Relaxed structures: Im-3m Li(100) on Pm-3m HfIr3(100)

5 cells of Li(100) on 4 of HfIr3(100), with [012] along [010]; the film is strained by +1.1% and +1.1% in the plane and −1.6% along its normal. The learned potential PET-MAD placed the film on the substrate, for up to three pairs of terminations. DFT then relaxed up to 6 Å on each side of the interface, with the rest of the substrate held and the rest of the film rigid, and the same atoms of each slab alone.

The interface (Hf12Ir36Li35), relaxed in r2SCAN+rVV10:
83
Lattice="7.852 0 0 0 7.852 0 0 0 34.56" pbc="T T F"
Ir 1.966 1.959 6.884
Ir 5.892 1.959 6.884
Hf 0.001 3.925 6.876
Hf 3.927 3.925 6.876
Ir 1.966 5.885 6.884
Ir 5.892 5.885 6.884
Hf 0.001 7.851 6.876
Hf 3.927 7.851 6.876
Ir 1.965 0 8.793
Ir 5.891 0 8.793
Ir 0.003 1.96 8.793
Ir 3.929 1.96 8.793
Ir 1.965 3.926 8.793
Ir 5.891 3.926 8.793
Ir 0.003 5.886 8.793
Ir 3.929 5.886 8.793
Hf 3.923 0.001 10.805
Hf 7.849 0.001 10.805
Ir 1.962 1.963 10.763
Ir 5.888 1.963 10.763
Hf 3.923 3.927 10.805
Hf 7.849 3.927 10.805
Ir 1.962 5.889 10.763
Ir 5.888 5.889 10.763
Ir 1.961 -0.001 12.739
Ir 5.885 0 12.739
Ir 3.925 1.963 12.737
Ir 7.851 1.963 12.738
Ir 1.964 3.926 12.739
Ir 5.888 3.927 12.739
Ir 3.925 5.889 12.744
Ir 7.851 5.889 12.738
Hf 3.92 0.002 14.685
Ir 1.964 1.962 14.725
Ir 5.886 1.964 14.725
Hf 0.002 3.929 14.666
Hf 3.929 3.924 14.686
Ir 1.956 5.888 14.734
Ir 5.894 5.891 14.735
Hf 7.847 7.849 14.665
Ir 1.924 0.014 16.639
Ir 5.899 0.023 16.638
Ir 0.001 1.962 16.648
Ir 3.924 1.962 16.641
Ir 1.95 3.904 16.637
Ir 5.926 3.911 16.639
Ir 3.924 5.89 16.608
Ir 0 5.89 16.655
Li 3.945 3.94 18.266
Li 2 5.872 18.346
Li 5.851 5.907 18.341
Li 3.903 7.836 18.271
Li 7.835 0.002 18.379
Li 0.016 3.923 18.375
Li 1.952 1.953 18.471
Li 5.9 1.973 18.471
Li 3.928 1.96 20.629
Li 7.85 5.877 20.589
Li 2.503 4.27 20.787
Li 5.557 4.424 20.765
Li 2.285 7.347 20.788
Li 5.366 7.512 20.786
Li 0.009 1.972 20.967
Li 2.37 1.187 22.975
Li 5.511 2.758 22.975
Li 0.8 4.328 22.975
Li 3.94 5.899 22.975
Li 7.081 7.469 22.975
Li 4.724 0.405 24.634
Li 0.012 1.976 24.634
Li 3.153 3.546 24.634
Li 6.294 5.116 24.634
Li 1.583 6.687 24.634
Li 2.368 1.196 26.273
Li 5.508 2.767 26.273
Li 0.797 4.337 26.273
Li 3.938 5.908 26.273
Li 7.079 7.478 26.273
Li 4.72 0.413 28.09
Li 0.008 1.983 28.09
Li 3.149 3.554 28.09
Li 6.29 5.124 28.09
Li 1.579 6.694 28.09

The strained slab of Im-3m Li(100) alone (Li35), relaxed in r2SCAN+rVV10:
35
Lattice="7.852 0 0 0 7.852 0 0 0 24" pbc="T T F"
Li 4.738 0.411 6.803
Li 0.029 1.986 6.806
Li 3.166 3.557 6.801
Li 6.309 5.122 6.802
Li 1.599 6.694 6.803
Li 3.956 5.905 8.648
Li 2.385 1.198 8.651
Li 5.523 2.766 8.65
Li 0.812 4.337 8.65
Li 7.097 7.476 8.651
Li 4.741 0.405 10.332
Li 0.03 1.977 10.33
Li 3.17 3.549 10.333
Li 6.309 5.117 10.332
Li 1.602 6.689 10.331
Li 2.386 1.189 12
Li 5.527 2.76 12
Li 0.816 4.33 12
Li 3.957 5.901 12
Li 7.097 7.471 12
Li 4.74 0.407 13.658
Li 0.029 1.978 13.658
Li 3.169 3.548 13.658
Li 6.31 5.118 13.658
Li 1.599 6.689 13.658
Li 2.384 1.198 15.297
Li 5.525 2.769 15.297
Li 0.814 4.339 15.297
Li 3.954 5.91 15.297
Li 7.095 7.48 15.297
Li 4.736 0.415 17.115
Li 0.025 1.985 17.115
Li 3.166 3.555 17.115
Li 6.306 5.126 17.115
Li 1.595 6.696 17.115

The interface (Hf12Ir36Li35), relaxed in r2SCAN+rVV10:
83
Lattice="7.852 0 0 0 7.852 0 0 0 34.56" pbc="T T F"
Ir 0.002 1.965 6.544
Ir 3.928 1.965 6.544
Ir 1.967 3.92 6.544
Ir 5.893 3.92 6.544
Ir 0.002 5.891 6.544
Ir 3.928 5.891 6.544
Ir 1.967 7.846 6.544
Ir 5.893 7.846 6.544
Hf 0.002 0.002 8.435
Hf 3.928 0.002 8.435
Ir 1.964 1.962 8.393
Ir 5.89 1.962 8.393
Hf 0.002 3.928 8.435
Hf 3.928 3.928 8.435
Ir 1.964 5.888 8.393
Ir 5.89 5.888 8.393
Ir 0.003 1.962 10.38
Ir 3.929 1.962 10.38
Ir 1.964 3.924 10.38
Ir 5.89 3.924 10.38
Ir 0.003 5.888 10.38
Ir 3.929 5.888 10.38
Ir 1.964 7.85 10.38
Ir 5.89 7.85 10.38
Ir 1.966 1.961 12.332
Ir 5.89 1.962 12.332
Hf 0 3.923 12.343
Hf 3.929 3.923 12.345
Ir 1.965 5.886 12.325
Ir 5.889 5.886 12.334
Hf 0.001 7.85 12.341
Hf 3.928 7.851 12.344
Ir 5.893 0.003 14.313
Ir 3.934 1.961 14.322
Ir 7.847 1.96 14.31
Ir 1.963 3.925 14.313
Ir 5.89 3.914 14.324
Ir 0.003 5.886 14.309
Ir 3.922 5.884 14.318
Ir 1.963 7.846 14.308
Hf 0.013 0 16.166
Hf 0.018 3.924 16.163
Hf 3.91 3.926 16.171
Hf 3.92 7.847 16.156
Ir 1.958 1.956 16.317
Ir 1.957 5.893 16.35
Ir 5.895 5.889 16.294
Ir 5.897 1.952 16.405
Li 3.803 1.953 18.27
Li 5.904 4.018 18.256
Li 3.87 5.904 18.346
Li 5.901 7.643 18.328
Li 0.147 1.976 18.412
Li 1.952 3.934 18.451
Li 7.833 5.89 18.462
Li 1.983 7.788 18.483
Li 5.743 1.814 19.973
Li 4.297 4.176 20.475
Li 2.65 1.924 20.926
Li 7.151 4.134 20.995
Li 1.856 5.695 21
Li 4.83 7.027 21.145
Li 0.077 0.389 21.168
Li 5.614 1.489 23.062
Li 0.903 3.059 23.062
Li 4.044 4.629 23.062
Li 7.185 6.2 23.062
Li 2.474 7.77 23.062
Li 0.116 0.706 24.72
Li 3.257 2.277 24.72
Li 6.398 3.847 24.72
Li 1.687 5.417 24.72
Li 4.827 6.988 24.72
Li 5.612 1.498 26.359
Li 0.901 3.068 26.359
Li 4.042 4.638 26.359
Li 7.183 6.209 26.359
Li 2.471 7.779 26.359
Li 0.112 0.714 28.177
Li 3.253 2.284 28.177
Li 6.394 3.855 28.177
Li 1.683 5.425 28.177
Li 4.824 6.995 28.177
